Relaxed structures from a DFT study of the reaction Ge2H6(g) → GeH3* + GeH3* (dissociative adsorption) at the two atoms of one dimer (bare Si and bare Si) on otherwise H-covered Si(001)-2×1, with one As atom in the nearest like top site that isn't bonded to the site

They can include metastable forms and reference structures, such as a clean host or a free molecule. Learned potentials proposed many of the starting structures, and made any amorphous part.

A slab (AsH45Si111), relaxed in r2SCAN+rVV10 with the first 64 atoms held:
157
Lattice="15.3748 0 0 0 15.3748 0 0 0 27.5" pbc="T T F"
H 1.922 0.789 6
H 5.766 0.789 6
H 9.609 0.789 6
H 13.453 0.789 6
H 1.922 3.055 6
H 5.766 3.055 6
H 9.609 3.055 6
H 13.453 3.055 6
H 1.922 4.633 6
H 5.766 4.633 6
H 9.609 4.633 6
H 13.453 4.633 6
H 1.922 6.899 6
H 5.766 6.899 6
H 9.609 6.899 6
H 13.453 6.899 6
H 1.922 8.476 6
H 5.766 8.476 6
H 9.609 8.476 6
H 13.453 8.476 6
H 1.922 10.742 6
H 5.766 10.742 6
H 9.609 10.742 6
H 13.453 10.742 6
H 1.922 12.32 6
H 5.766 12.32 6
H 9.609 12.32 6
H 13.453 12.32 6
H 1.922 14.586 6
H 5.766 14.586 6
H 9.609 14.586 6
H 13.453 14.586 6
Si 1.922 1.922 6.968
Si 5.766 1.922 6.968
Si 9.609 1.922 6.968
Si 13.453 1.922 6.968
Si 1.922 5.766 6.968
Si 5.766 5.766 6.968
Si 9.609 5.766 6.968
Si 13.453 5.766 6.968
Si 1.922 9.609 6.968
Si 5.766 9.609 6.968
Si 9.609 9.609 6.968
Si 13.453 9.609 6.968
Si 1.922 13.453 6.968
Si 5.766 13.453 6.968
Si 9.609 13.453 6.968
Si 13.453 13.453 6.968
Si 0 1.922 8.327
Si 3.844 1.922 8.327
Si 7.687 1.922 8.327
Si 11.531 1.922 8.327
Si 0 5.766 8.327
Si 3.844 5.766 8.327
Si 7.687 5.766 8.327
Si 11.531 5.766 8.327
Si 0 9.609 8.327
Si 3.844 9.609 8.327
Si 7.687 9.609 8.327
Si 11.531 9.609 8.327
Si 0 13.453 8.327
Si 3.844 13.453 8.327
Si 7.687 13.453 8.327
Si 11.531 13.453 8.327
Si 3.881 0.002 9.689
Si 7.654 -0.001 9.683
Si 11.568 -0.001 9.682
Si 15.344 0.001 9.684
Si 3.87 3.844 9.682
Si 7.644 3.841 9.674
Si 11.57 3.844 9.677
Si 15.338 3.846 9.688
Si 3.881 7.685 9.69
Si 7.662 7.688 9.688
Si 11.571 7.688 9.686
Si 15.341 7.686 9.688
Si 3.872 11.531 9.684
Si 7.647 11.533 9.678
Si 11.564 11.532 9.683
Si 15.337 11.53 9.687
Si 9.605 3.833 10.925
Si 9.601 11.544 10.942
Si 9.611 15.368 10.95
Si 1.924 0.001 10.96
Si 1.919 3.844 10.961
Si 1.923 7.686 10.961
Si 9.618 7.696 10.964
Si 1.918 11.53 10.959
Si 5.774 0.005 11.136
Si 13.455 0.002 11.126
Si 5.759 3.839 11.119
Si 13.448 3.85 11.135
Si 5.778 7.68 11.134
Si 13.454 7.685 11.139
Si 5.763 11.534 11.123
Si 13.447 11.526 11.135
Si 9.618 1.922 12.245
Si 9.642 5.75 12.246
Si 1.924 1.923 12.277
Si 1.921 5.765 12.278
Si 1.92 9.609 12.276
Si 9.636 9.629 12.27
Si 1.922 13.453 12.275
Si 9.611 13.454 12.271
Si 5.775 1.935 12.54
Si 13.45 1.926 12.529
Si 5.767 5.749 12.535
Si 5.759 9.609 12.524
Si 13.442 9.605 12.547
Si 5.767 13.452 12.532
Si 13.453 13.455 12.527
Si 13.437 5.765 12.552
Si 7.834 1.961 13.747
Si 7.823 5.659 13.747
Si 0.109 1.923 13.77
Si 3.737 1.924 13.773
Si 11.408 1.921 13.754
Si 0.108 5.766 13.774
Si 3.734 5.76 13.776
Si 11.394 5.806 13.797
Si 0.109 9.607 13.771
Si 3.732 9.61 13.771
Si 11.411 9.57 13.802
Si 7.79 9.651 13.763
Si 0.109 13.452 13.769
Si 3.734 13.453 13.768
Si 7.801 13.463 13.769
Si 11.423 13.454 13.764
Si 8.736 7.661 14.539
Si 0.718 0 14.988
Si 3.127 0 14.989
Si 8.403 0.026 14.978
Si 10.81 0.002 14.98
Si 0.715 3.844 14.993
Si 3.122 3.841 14.997
Si 10.766 3.846 14.951
Si 0.722 7.687 14.993
Si 3.13 7.687 14.991
Si 0.717 11.53 14.989
Si 3.126 11.533 14.989
Si 10.844 11.527 14.989
Si 8.439 11.551 15.002
As 8.317 3.821 15.212
Si 10.939 7.686 15.169
H 0.184 0 16.382
H 7.863 0.033 16.37
H 11.35 0.014 16.371
H 0.178 3.841 16.386
H 3.66 3.842 16.39
H 11.257 3.821 16.36
H 0.192 7.687 16.388
H 3.67 7.69 16.383
H 0.184 11.532 16.383
H 3.664 11.532 16.382
H 7.886 11.531 16.388
H 11.365 11.551 16.388
H 3.662 15.373 16.383

A slab (AsGe2H51Si111), relaxed in r2SCAN+rVV10 with the first 64 atoms held:
165
Lattice="15.3748 0 0 0 15.3748 0 0 0 27.5" pbc="T T F"
H 1.922 0.789 6
H 5.766 0.789 6
H 9.609 0.789 6
H 13.453 0.789 6
H 1.922 3.055 6
H 5.766 3.055 6
H 9.609 3.055 6
H 13.453 3.055 6
H 1.922 4.633 6
H 5.766 4.633 6
H 9.609 4.633 6
H 13.453 4.633 6
H 1.922 6.899 6
H 5.766 6.899 6
H 9.609 6.899 6
H 13.453 6.899 6
H 1.922 8.476 6
H 5.766 8.476 6
H 9.609 8.476 6
H 13.453 8.476 6
H 1.922 10.742 6
H 5.766 10.742 6
H 9.609 10.742 6
H 13.453 10.742 6
H 1.922 12.32 6
H 5.766 12.32 6
H 9.609 12.32 6
H 13.453 12.32 6
H 1.922 14.586 6
H 5.766 14.586 6
H 9.609 14.586 6
H 13.453 14.586 6
Si 1.922 1.922 6.968
Si 5.766 1.922 6.968
Si 9.609 1.922 6.968
Si 13.453 1.922 6.968
Si 1.922 5.766 6.968
Si 5.766 5.766 6.968
Si 9.609 5.766 6.968
Si 13.453 5.766 6.968
Si 1.922 9.609 6.968
Si 5.766 9.609 6.968
Si 9.609 9.609 6.968
Si 13.453 9.609 6.968
Si 1.922 13.453 6.968
Si 5.766 13.453 6.968
Si 9.609 13.453 6.968
Si 13.453 13.453 6.968
Si 0 1.922 8.327
Si 3.844 1.922 8.327
Si 7.687 1.922 8.327
Si 11.531 1.922 8.327
Si 0 5.766 8.327
Si 3.844 5.766 8.327
Si 7.687 5.766 8.327
Si 11.531 5.766 8.327
Si 0 9.609 8.327
Si 3.844 9.609 8.327
Si 7.687 9.609 8.327
Si 11.531 9.609 8.327
Si 0 13.453 8.327
Si 3.844 13.453 8.327
Si 7.687 13.453 8.327
Si 11.531 13.453 8.327
Si 3.881 0.002 9.689
Si 7.654 0 9.684
Si 11.565 -0.002 9.681
Si 15.341 0 9.683
Si 3.872 3.844 9.684
Si 7.648 3.843 9.679
Si 11.566 3.844 9.679
Si 15.336 3.846 9.687
Si 3.88 7.684 9.689
Si 7.659 7.687 9.684
Si 11.571 7.688 9.682
Si 15.341 7.686 9.687
Si 3.875 11.531 9.685
Si 7.653 11.533 9.681
Si 11.566 11.533 9.682
Si 15.337 11.53 9.687
Si 9.606 3.844 10.938
Si 9.609 11.544 10.947
Si 1.918 3.842 10.959
Si 1.924 7.683 10.961
Si 9.615 7.697 10.951
Si 1.921 11.528 10.958
Si 1.922 15.371 10.957
Si 9.609 15.371 10.953
Si 5.774 0.005 11.138
Si 13.451 0 11.124
Si 5.761 3.842 11.124
Si 13.445 3.852 11.132
Si 5.775 7.678 11.133
Si 13.453 7.687 11.134
Si 5.766 11.532 11.126
Si 13.448 11.524 11.134
Si 1.918 1.918 12.272
Si 9.616 1.926 12.25
Si 1.919 5.761 12.28
Si 9.646 5.766 12.25
Si 1.921 9.606 12.276
Si 9.652 9.624 12.258
Si 1.921 13.45 12.275
Si 9.612 13.456 12.275
Si 5.774 1.937 12.543
Si 13.442 1.924 12.522
Si 5.771 5.752 12.543
Si 13.42 5.769 12.544
Si 5.768 9.603 12.524
Si 13.432 9.603 12.542
Si 5.769 13.451 12.533
Si 13.45 13.453 12.525
Si 7.836 5.694 13.745
Si 7.817 9.632 13.732
Si 0.098 1.916 13.76
Si 3.73 1.918 13.768
Si 11.407 1.928 13.759
Si 7.832 1.968 13.755
Si 0.092 5.765 13.761
Si 3.732 5.751 13.784
Si 11.389 5.851 13.802
Si 11.409 9.532 13.803
Si 0.102 9.606 13.763
Si 3.738 9.606 13.771
Si 0.107 13.449 13.766
Si 3.735 13.45 13.769
Si 11.423 13.45 13.77
Si 7.801 13.462 13.773
Si 8.708 7.675 14.693
Si 10.777 3.871 14.937
Si 8.404 0.028 14.982
Si 10.812 0.004 14.982
Si 0.689 3.84 14.978
Si 3.091 3.827 14.989
Si 0.707 7.684 14.982
Si 3.11 7.683 14.98
Si 0.714 11.525 14.985
Si 3.123 11.528 14.988
Si 8.441 11.533 14.983
Si 10.848 11.507 14.974
Si 0.713 15.372 14.984
Si 3.121 15.371 14.987
As 8.327 3.843 15.201
Si 11.003 7.691 15.274
H 11.261 3.841 16.35
H 0.179 -0.001 16.379
H 3.656 0 16.382
H 7.865 0.034 16.375
H 11.348 0.017 16.376
H 0.159 3.836 16.374
H 3.592 3.799 16.395
H 5.535 5.287 16.43
H 0.186 7.684 16.381
H 3.62 7.69 16.387
H 8.066 7.669 16.353
H 5.981 9.014 16.398
H 0.183 11.528 16.381
H 3.66 11.526 16.383
H 7.886 11.499 16.371
H 11.357 11.532 16.378
Ge 6.807 8.075 17.266
Ge 5.821 5.945 17.768
H 7.48 8.837 18.401
H 6.822 5.13 18.569
H 4.534 6.148 18.555

A slab (AsGe2H51Si111), relaxed in r2SCAN+rVV10 with the first 64 atoms held:
165
Lattice="15.3748 0 0 0 15.3748 0 0 0 27.5" pbc="T T F"
H 1.922 0.789 6
H 5.766 0.789 6
H 9.609 0.789 6
H 13.453 0.789 6
H 1.922 3.055 6
H 5.766 3.055 6
H 9.609 3.055 6
H 13.453 3.055 6
H 1.922 4.633 6
H 5.766 4.633 6
H 9.609 4.633 6
H 13.453 4.633 6
H 1.922 6.899 6
H 5.766 6.899 6
H 9.609 6.899 6
H 13.453 6.899 6
H 1.922 8.476 6
H 5.766 8.476 6
H 9.609 8.476 6
H 13.453 8.476 6
H 1.922 10.742 6
H 5.766 10.742 6
H 9.609 10.742 6
H 13.453 10.742 6
H 1.922 12.32 6
H 5.766 12.32 6
H 9.609 12.32 6
H 13.453 12.32 6
H 1.922 14.586 6
H 5.766 14.586 6
H 9.609 14.586 6
H 13.453 14.586 6
Si 1.922 1.922 6.968
Si 5.766 1.922 6.968
Si 9.609 1.922 6.968
Si 13.453 1.922 6.968
Si 1.922 5.766 6.968
Si 5.766 5.766 6.968
Si 9.609 5.766 6.968
Si 13.453 5.766 6.968
Si 1.922 9.609 6.968
Si 5.766 9.609 6.968
Si 9.609 9.609 6.968
Si 13.453 9.609 6.968
Si 1.922 13.453 6.968
Si 5.766 13.453 6.968
Si 9.609 13.453 6.968
Si 13.453 13.453 6.968
Si 0 1.922 8.327
Si 3.844 1.922 8.327
Si 7.687 1.922 8.327
Si 11.531 1.922 8.327
Si 0 5.766 8.327
Si 3.844 5.766 8.327
Si 7.687 5.766 8.327
Si 11.531 5.766 8.327
Si 0 9.609 8.327
Si 3.844 9.609 8.327
Si 7.687 9.609 8.327
Si 11.531 9.609 8.327
Si 0 13.453 8.327
Si 3.844 13.453 8.327
Si 7.687 13.453 8.327
Si 11.531 13.453 8.327
Si 3.881 0.002 9.689
Si 7.654 0 9.684
Si 11.566 -0.001 9.682
Si 15.342 0.002 9.684
Si 3.873 3.844 9.682
Si 7.651 3.842 9.677
Si 11.574 3.841 9.673
Si 15.339 3.845 9.688
Si 3.88 7.686 9.689
Si 7.659 7.688 9.684
Si 11.57 7.69 9.682
Si 15.34 7.687 9.687
Si 3.874 11.53 9.686
Si 7.65 11.532 9.683
Si 11.558 11.531 9.686
Si 15.334 11.529 9.688
Si 9.616 3.831 10.926
Si 1.923 0.004 10.958
Si 1.921 3.846 10.96
Si 1.923 7.689 10.961
Si 9.614 7.695 10.952
Si 1.918 11.532 10.958
Si 9.6 11.531 10.959
Si 9.61 15.366 10.952
Si 5.774 0.006 11.137
Si 13.452 0.004 11.125
Si 5.762 3.843 11.121
Si 13.449 3.851 11.132
Si 5.775 7.684 11.132
Si 13.453 7.685 11.134
Si 5.765 11.532 11.129
Si 13.443 11.524 11.134
Si 9.62 1.921 12.248
Si 9.661 5.751 12.227
Si 1.924 1.925 12.277
Si 1.922 5.767 12.278
Si 1.917 9.612 12.278
Si 9.634 9.61 12.282
Si 1.917 13.456 12.271
Si 9.61 13.451 12.275
Si 5.777 1.937 12.541
Si 13.447 1.928 12.528
Si 5.776 5.756 12.533
Si 13.426 5.766 12.545
Si 5.763 9.606 12.533
Si 13.423 9.602 12.541
Si 5.768 13.452 12.534
Si 13.446 13.456 12.522
Si 7.854 5.683 13.703
Si 0.107 1.926 13.768
Si 3.738 1.928 13.773
Si 11.408 1.927 13.76
Si 7.835 1.968 13.75
Si 0.099 5.766 13.764
Si 3.739 5.765 13.776
Si 11.392 5.845 13.795
Si 11.404 9.528 13.811
Si 0.092 9.61 13.76
Si 3.731 9.617 13.778
Si 7.797 9.62 13.775
Si 11.422 13.449 13.769
Si 0.101 13.459 13.761
Si 3.73 13.459 13.764
Si 7.8 13.462 13.773
Si 8.706 7.645 14.693
Si 10.771 3.87 14.935
Si 0.714 0.003 14.985
Si 3.123 0.003 14.987
Si 8.404 0.029 14.981
Si 10.812 0.003 14.982
Si 0.712 3.849 14.989
Si 3.121 3.846 14.995
Si 0.701 7.69 14.981
Si 3.104 7.69 14.98
Si 0.697 11.533 14.978
Si 3.102 11.544 14.983
Si 8.443 11.539 14.992
Si 10.85 11.506 14.976
As 8.319 3.849 15.188
Si 11.001 7.679 15.274
H 11.251 3.845 16.349
H 5.924 6.286 16.279
H 0.181 0.001 16.379
H 7.864 0.036 16.374
H 11.348 0.013 16.376
H 0.178 3.847 16.384
H 3.657 3.85 16.39
H 8.058 7.556 16.357
H 0.182 7.689 16.381
H 3.61 7.688 16.388
H 0.169 11.537 16.375
H 7.909 11.533 16.387
H 11.356 11.536 16.381
H 3.613 11.568 16.386
H 3.657 15.372 16.382
H 5.527 10.006 16.627
Ge 6.775 7.123 17.222
Ge 5.853 9.236 17.894
H 7.403 6.26 18.309
H 4.595 9.004 18.717
H 6.899 9.974 18.715

A slab (AsGe2H51Si111), relaxed in r2SCAN+rVV10 with the first 64 atoms held:
165
Lattice="15.3748 0 0 0 15.3748 0 0 0 27.5" pbc="T T F"
H 1.922 0.789 6
H 5.766 0.789 6
H 9.609 0.789 6
H 13.453 0.789 6
H 1.922 3.055 6
H 5.766 3.055 6
H 9.609 3.055 6
H 13.453 3.055 6
H 1.922 4.633 6
H 5.766 4.633 6
H 9.609 4.633 6
H 13.453 4.633 6
H 1.922 6.899 6
H 5.766 6.899 6
H 9.609 6.899 6
H 13.453 6.899 6
H 1.922 8.476 6
H 5.766 8.476 6
H 9.609 8.476 6
H 13.453 8.476 6
H 1.922 10.742 6
H 5.766 10.742 6
H 9.609 10.742 6
H 13.453 10.742 6
H 1.922 12.32 6
H 5.766 12.32 6
H 9.609 12.32 6
H 13.453 12.32 6
H 1.922 14.586 6
H 5.766 14.586 6
H 9.609 14.586 6
H 13.453 14.586 6
Si 1.922 1.922 6.968
Si 5.766 1.922 6.968
Si 9.609 1.922 6.968
Si 13.453 1.922 6.968
Si 1.922 5.766 6.968
Si 5.766 5.766 6.968
Si 9.609 5.766 6.968
Si 13.453 5.766 6.968
Si 1.922 9.609 6.968
Si 5.766 9.609 6.968
Si 9.609 9.609 6.968
Si 13.453 9.609 6.968
Si 1.922 13.453 6.968
Si 5.766 13.453 6.968
Si 9.609 13.453 6.968
Si 13.453 13.453 6.968
Si 0 1.922 8.327
Si 3.844 1.922 8.327
Si 7.687 1.922 8.327
Si 11.531 1.922 8.327
Si 0 5.766 8.327
Si 3.844 5.766 8.327
Si 7.687 5.766 8.327
Si 11.531 5.766 8.327
Si 0 9.609 8.327
Si 3.844 9.609 8.327
Si 7.687 9.609 8.327
Si 11.531 9.609 8.327
Si 0 13.453 8.327
Si 3.844 13.453 8.327
Si 7.687 13.453 8.327
Si 11.531 13.453 8.327
Si 3.88 0.002 9.689
Si 7.654 -0.001 9.683
Si 11.567 -0.001 9.682
Si 15.342 0.001 9.685
Si 3.872 3.844 9.682
Si 7.65 3.843 9.678
Si 11.572 3.842 9.676
Si 15.337 3.846 9.689
Si 3.878 7.685 9.688
Si 7.659 7.688 9.683
Si 11.572 7.689 9.682
Si 15.339 7.686 9.688
Si 3.872 11.531 9.684
Si 7.652 11.532 9.682
Si 11.563 11.532 9.684
Si 15.334 11.529 9.688
Si 9.613 3.836 10.931
Si 1.923 0.001 10.96
Si 1.92 3.846 10.961
Si 1.922 7.686 10.96
Si 9.616 7.695 10.95
Si 1.917 11.531 10.959
Si 9.605 11.537 10.952
Si 9.61 15.366 10.951
Si 5.773 0.005 11.135
Si 13.453 0.001 11.128
Si 5.761 3.843 11.12
Si 13.447 3.853 11.136
Si 5.774 7.681 11.128
Si 13.453 7.686 11.137
Si 5.763 11.534 11.123
Si 13.445 11.522 11.138
Si 9.619 1.921 12.246
Si 9.657 5.758 12.237
Si 1.923 1.924 12.277
Si 1.921 5.766 12.28
Si 1.916 9.609 12.276
Si 9.645 9.616 12.268
Si 1.92 13.453 12.275
Si 9.611 13.452 12.276
Si 5.774 1.936 12.538
Si 13.449 1.927 12.528
Si 5.771 5.755 12.533
Si 5.759 9.606 12.52
Si 13.426 9.601 12.549
Si 5.767 13.453 12.532
Si 13.449 13.453 12.528
Si 13.425 5.769 12.552
Si 7.832 1.963 13.746
Si 7.845 5.691 13.713
Si 7.8 9.635 13.738
Si 0.107 1.924 13.769
Si 3.737 1.925 13.773
Si 11.408 1.923 13.757
Si 0.1 5.767 13.769
Si 3.738 5.765 13.778
Si 11.387 5.851 13.806
Si 11.401 9.528 13.815
Si 0.099 9.608 13.766
Si 3.732 9.611 13.768
Si 11.421 13.446 13.772
Si 0.107 13.453 13.768
Si 3.734 13.454 13.767
Si 7.799 13.461 13.772
Si 8.684 7.669 14.69
Si 10.771 3.866 14.931
Si 0.717 0.001 14.986
Si 3.126 0 14.988
Si 8.403 0.027 14.98
Si 10.81 0.002 14.982
Si 0.712 3.847 14.99
Si 3.121 3.843 14.994
Si 0.71 7.689 14.988
Si 3.117 7.691 14.986
Si 0.713 11.529 14.986
Si 3.122 11.533 14.987
Si 8.432 11.534 14.988
Si 10.84 11.506 14.978
As 8.32 3.843 15.182
Si 10.978 7.685 15.283
H 11.251 3.83 16.346
H 7.849 7.818 16.258
H 0.185 0 16.382
H 3.66 -0.001 16.382
H 7.861 0.034 16.372
H 11.345 0.016 16.376
H 0.179 3.843 16.385
H 3.658 3.843 16.389
H 5.991 6.183 16.401
H 0.186 7.688 16.386
H 3.643 7.7 16.385
H 0.183 11.532 16.382
H 3.659 11.53 16.381
H 7.878 11.505 16.375
H 11.349 11.533 16.383
Ge 6.959 6.953 17.288
H 9.821 5.554 17.768
H 6.232 8.078 18.021
Ge 8.544 5.686 18.578
H 7.938 4.329 18.888
H 8.808 6.46 19.864

A slab (AsGe2H51Si111), relaxed in r2SCAN+rVV10 with the first 64 atoms held:
165
Lattice="15.3748 0 0 0 15.3748 0 0 0 27.5" pbc="T T F"
H 1.922 0.789 6
H 5.766 0.789 6
H 9.609 0.789 6
H 13.453 0.789 6
H 1.922 3.055 6
H 5.766 3.055 6
H 9.609 3.055 6
H 13.453 3.055 6
H 1.922 4.633 6
H 5.766 4.633 6
H 9.609 4.633 6
H 13.453 4.633 6
H 1.922 6.899 6
H 5.766 6.899 6
H 9.609 6.899 6
H 13.453 6.899 6
H 1.922 8.476 6
H 5.766 8.476 6
H 9.609 8.476 6
H 13.453 8.476 6
H 1.922 10.742 6
H 5.766 10.742 6
H 9.609 10.742 6
H 13.453 10.742 6
H 1.922 12.32 6
H 5.766 12.32 6
H 9.609 12.32 6
H 13.453 12.32 6
H 1.922 14.586 6
H 5.766 14.586 6
H 9.609 14.586 6
H 13.453 14.586 6
Si 1.922 1.922 6.968
Si 5.766 1.922 6.968
Si 9.609 1.922 6.968
Si 13.453 1.922 6.968
Si 1.922 5.766 6.968
Si 5.766 5.766 6.968
Si 9.609 5.766 6.968
Si 13.453 5.766 6.968
Si 1.922 9.609 6.968
Si 5.766 9.609 6.968
Si 9.609 9.609 6.968
Si 13.453 9.609 6.968
Si 1.922 13.453 6.968
Si 5.766 13.453 6.968
Si 9.609 13.453 6.968
Si 13.453 13.453 6.968
Si 0 1.922 8.327
Si 3.844 1.922 8.327
Si 7.687 1.922 8.327
Si 11.531 1.922 8.327
Si 0 5.766 8.327
Si 3.844 5.766 8.327
Si 7.687 5.766 8.327
Si 11.531 5.766 8.327
Si 0 9.609 8.327
Si 3.844 9.609 8.327
Si 7.687 9.609 8.327
Si 11.531 9.609 8.327
Si 0 13.453 8.327
Si 3.844 13.453 8.327
Si 7.687 13.453 8.327
Si 11.531 13.453 8.327
Si 3.879 0.002 9.688
Si 7.653 0 9.684
Si 11.566 -0.001 9.683
Si 15.341 0.001 9.686
Si 3.874 3.844 9.682
Si 7.653 3.843 9.68
Si 11.571 3.843 9.677
Si 15.343 3.844 9.685
Si 3.879 7.685 9.688
Si 7.653 7.688 9.683
Si 11.567 7.689 9.682
Si 15.342 7.686 9.686
Si 3.875 11.531 9.685
Si 7.652 11.532 9.683
Si 11.562 11.531 9.685
Si 15.34 11.531 9.685
Si 9.616 3.84 10.938
Si 9.609 7.695 10.95
Si 1.922 0.001 10.96
Si 1.923 3.844 10.961
Si 1.923 7.686 10.961
Si 1.92 11.531 10.959
Si 9.605 11.534 10.958
Si 9.609 15.367 10.952
Si 5.771 0.005 11.135
Si 13.451 0.002 11.13
Si 5.762 3.844 11.121
Si 13.453 3.844 11.126
Si 5.771 7.682 11.134
Si 13.451 7.686 11.13
Si 5.764 11.531 11.126
Si 13.45 11.531 11.128
Si 9.619 5.762 12.243
Si 1.923 1.923 12.277
Si 9.614 1.922 12.251
Si 1.925 5.765 12.279
Si 1.918 9.609 12.276
Si 9.601 9.611 12.271
Si 1.92 13.453 12.275
Si 9.606 13.453 12.277
Si 5.773 1.936 12.537
Si 13.447 1.927 12.533
Si 5.774 5.752 12.536
Si 13.448 5.761 12.533
Si 5.764 9.609 12.529
Si 13.448 9.608 12.53
Si 5.764 13.453 12.529
Si 13.449 13.453 12.531
Si 7.833 5.719 13.737
Si 0.107 1.923 13.77
Si 3.736 1.925 13.773
Si 11.403 1.922 13.763
Si 7.826 1.969 13.75
Si 0.108 5.764 13.771
Si 3.739 5.762 13.775
Si 11.403 5.768 13.76
Si 0.105 9.609 13.771
Si 3.733 9.61 13.768
Si 7.793 9.598 13.77
Si 11.41 9.608 13.761
Si 0.108 13.453 13.769
Si 3.732 13.452 13.768
Si 7.793 13.461 13.771
Si 11.417 13.454 13.772
Si 0.718 0 14.988
Si 3.127 0 14.988
Si 8.393 0.028 14.98
Si 10.801 0.003 14.988
Si 0.715 3.844 14.993
Si 3.124 3.844 14.996
Si 10.733 3.845 14.952
Si 0.719 7.686 14.987
Si 3.125 7.688 14.986
Si 8.392 7.654 14.978
Si 10.8 7.689 14.986
Si 0.716 11.531 14.989
Si 3.124 11.531 14.989
Si 8.399 11.53 14.991
Si 10.808 11.528 14.987
As 8.288 3.848 15.194
H 0.183 0 16.382
H 7.854 0.034 16.372
H 11.34 0.013 16.38
H 0.175 3.844 16.385
H 3.659 3.844 16.39
H 11.24 3.84 16.356
H 0.2 7.683 16.386
H 3.643 7.694 16.386
H 0.181 11.531 16.383
H 3.66 11.531 16.383
H 7.866 11.537 16.385
H 11.347 11.524 16.38
H 3.661 15.373 16.382
H 6.063 7.13 17.154
Ge 7.525 7.571 17.188
Ge 11.671 7.738 17.194
H 13.145 8.138 17.158
H 11.554 6.376 17.871
H 7.603 8.939 17.86
H 8.311 6.572 18.034
H 10.918 8.764 18.038

A slab (AsGe2H51Si111), relaxed in r2SCAN+rVV10 with the first 64 atoms held:
165
Lattice="15.3748 0 0 0 15.3748 0 0 0 27.5" pbc="T T F"
H 1.922 0.789 6
H 5.766 0.789 6
H 9.609 0.789 6
H 13.453 0.789 6
H 1.922 3.055 6
H 5.766 3.055 6
H 9.609 3.055 6
H 13.453 3.055 6
H 1.922 4.633 6
H 5.766 4.633 6
H 9.609 4.633 6
H 13.453 4.633 6
H 1.922 6.899 6
H 5.766 6.899 6
H 9.609 6.899 6
H 13.453 6.899 6
H 1.922 8.476 6
H 5.766 8.476 6
H 9.609 8.476 6
H 13.453 8.476 6
H 1.922 10.742 6
H 5.766 10.742 6
H 9.609 10.742 6
H 13.453 10.742 6
H 1.922 12.32 6
H 5.766 12.32 6
H 9.609 12.32 6
H 13.453 12.32 6
H 1.922 14.586 6
H 5.766 14.586 6
H 9.609 14.586 6
H 13.453 14.586 6
Si 1.922 1.922 6.968
Si 5.766 1.922 6.968
Si 9.609 1.922 6.968
Si 13.453 1.922 6.968
Si 1.922 5.766 6.968
Si 5.766 5.766 6.968
Si 9.609 5.766 6.968
Si 13.453 5.766 6.968
Si 1.922 9.609 6.968
Si 5.766 9.609 6.968
Si 9.609 9.609 6.968
Si 13.453 9.609 6.968
Si 1.922 13.453 6.968
Si 5.766 13.453 6.968
Si 9.609 13.453 6.968
Si 13.453 13.453 6.968
Si 0 1.922 8.327
Si 3.844 1.922 8.327
Si 7.687 1.922 8.327
Si 11.531 1.922 8.327
Si 0 5.766 8.327
Si 3.844 5.766 8.327
Si 7.687 5.766 8.327
Si 11.531 5.766 8.327
Si 0 9.609 8.327
Si 3.844 9.609 8.327
Si 7.687 9.609 8.327
Si 11.531 9.609 8.327
Si 0 13.453 8.327
Si 3.844 13.453 8.327
Si 7.687 13.453 8.327
Si 11.531 13.453 8.327
Si 3.881 0.002 9.689
Si 7.654 0 9.684
Si 11.565 -0.001 9.681
Si 15.341 0 9.683
Si 3.872 3.844 9.684
Si 7.648 3.843 9.679
Si 11.565 3.844 9.678
Si 15.336 3.845 9.687
Si 3.88 7.684 9.69
Si 7.658 7.687 9.685
Si 11.57 7.688 9.681
Si 15.341 7.686 9.687
Si 3.876 11.53 9.685
Si 7.652 11.532 9.682
Si 11.566 11.533 9.681
Si 15.338 11.53 9.687
Si 9.606 3.844 10.938
Si 9.609 11.544 10.947
Si 1.918 3.843 10.96
Si 1.924 7.683 10.962
Si 9.615 7.697 10.95
Si 1.921 11.527 10.959
Si 1.922 15.372 10.957
Si 9.609 15.371 10.953
Si 5.774 0.005 11.138
Si 13.451 0 11.124
Si 5.761 3.844 11.126
Si 13.445 3.85 11.13
Si 5.775 7.678 11.135
Si 13.453 7.687 11.131
Si 5.766 11.53 11.128
Si 13.448 11.526 11.131
Si 1.918 1.918 12.272
Si 9.616 1.926 12.25
Si 1.918 5.762 12.282
Si 9.645 5.767 12.25
Si 1.921 9.606 12.278
Si 9.652 9.623 12.258
Si 1.922 13.45 12.274
Si 9.612 13.456 12.275
Si 5.775 1.937 12.543
Si 13.442 1.924 12.521
Si 5.771 5.754 12.549
Si 13.421 5.767 12.539
Si 5.769 9.601 12.529
Si 13.432 9.605 12.537
Si 5.77 13.451 12.533
Si 13.45 13.453 12.525
Si 7.84 5.696 13.749
Si 7.821 9.629 13.737
Si 0.098 1.915 13.76
Si 3.73 1.918 13.768
Si 11.407 1.927 13.758
Si 7.833 1.968 13.755
Si 0.088 5.764 13.76
Si 3.73 5.753 13.788
Si 11.392 5.849 13.798
Si 11.412 9.534 13.8
Si 0.098 9.607 13.761
Si 3.735 9.604 13.775
Si 0.107 13.449 13.766
Si 3.735 13.45 13.769
Si 11.424 13.45 13.769
Si 7.802 13.461 13.773
Si 8.721 7.675 14.699
Si 10.779 3.871 14.936
Si 8.405 0.027 14.982
Si 10.813 0.004 14.982
Si 0.688 3.84 14.978
Si 3.09 3.826 14.99
Si 0.689 7.684 14.983
Si 3.096 7.683 14.984
Si 0.713 11.525 14.985
Si 3.122 11.529 14.989
Si 8.443 11.534 14.984
Si 10.85 11.506 14.973
Si 0.713 15.372 14.984
Si 3.121 15.371 14.987
As 8.329 3.842 15.202
Si 11.022 7.691 15.271
H 11.264 3.842 16.349
H 0.179 -0.001 16.378
H 3.656 0 16.382
H 7.866 0.033 16.375
H 11.349 0.016 16.375
H 0.157 3.836 16.374
H 3.59 3.797 16.396
H 5.537 5.288 16.427
H 0.168 7.684 16.382
H 3.604 7.691 16.391
H 8.074 7.669 16.358
H 5.989 9.012 16.408
H 0.182 11.527 16.381
H 3.658 11.528 16.384
H 7.889 11.501 16.372
H 11.36 11.531 16.377
Ge 6.815 8.07 17.273
Ge 5.826 5.94 17.767
H 7.486 8.828 18.412
H 6.825 5.12 18.565
H 4.541 6.146 18.555
